Relaxed crystal structures

Tl(CN)2 (I41/a), relaxed in r2SCAN:
{"group": "I4_1/a", "origin": 2, "cell": {"a": 7.533, "c": 14.933}, "sites": [["Tl", "4a", 0, 0.25, 0.125], ["Tl", "4b", 0, 0.25, 0.625], ["C", "16f", 0.1567, 0.0684, 0.7087], ["N", "16f", 0.2221, 0.0099, 0.0022]]}

TlZn(CN)3 (R-3c), relaxed in r2SCAN:
{"group": "R-3c", "cell": {"a": 8.182, "c": 17.775}, "sites": [["Tl", "6b", 0, 0, 0], ["Zn", "6a", 0, 0, 0.25], ["C", "18e", 0.2376, 0, 0.25], ["N", "18e", 0.3794, 0, 0.25]]}

TlAu(CN)4 (C2/m), relaxed in r2SCAN:
{"group": "C2/m", "cell": {"a": 7.192, "b": 7.844, "c": 9.772, "beta": 131.17}, "sites": [["Au", "2a", 0, 0, 0], ["Tl", "2c", 0, 0, 0.5], ["C", "8j", 0.0409, 0.1761, 0.1652], ["N", "8j", 0.0649, 0.2731, 0.2651]]}

TlAu(CN)4 (I41/a), relaxed in r2SCAN:
{"group": "I4_1/a", "origin": 2, "cell": {"a": 7.981, "c": 12.093}, "sites": [["Tl", "4a", 0, 0.25, 0.125], ["Au", "4b", 0, 0.25, 0.625], ["C", "16f", 0.2304, 0.3471, 0.62], ["N", "16f", 0.3635, 0.4031, 0.6114]]}

KTl(CN)4 (Cmmm), relaxed in r2SCAN:
{"group": "Cmmm", "cell": {"a": 12.108, "b": 8.786, "c": 8.816}, "sites": [["Tl", "2a", 0, 0, 0], ["Tl", "2c", 0.5, 0, 0.5], ["K", "2b", 0.5, 0, 0], ["K", "2d", 0, 0, 0.5], ["C", "4g", 0.1799, 0, 0], ["N", "4g", 0.2752, 0, 0], ["C", "4h", 0.3248, 0, 0.5], ["N", "4h", 0.2296, 0, 0.5], ["C", "8n", 0, 0.2046, 0.2053], ["N", "8n", 0, 0.2972, 0.2995]]}
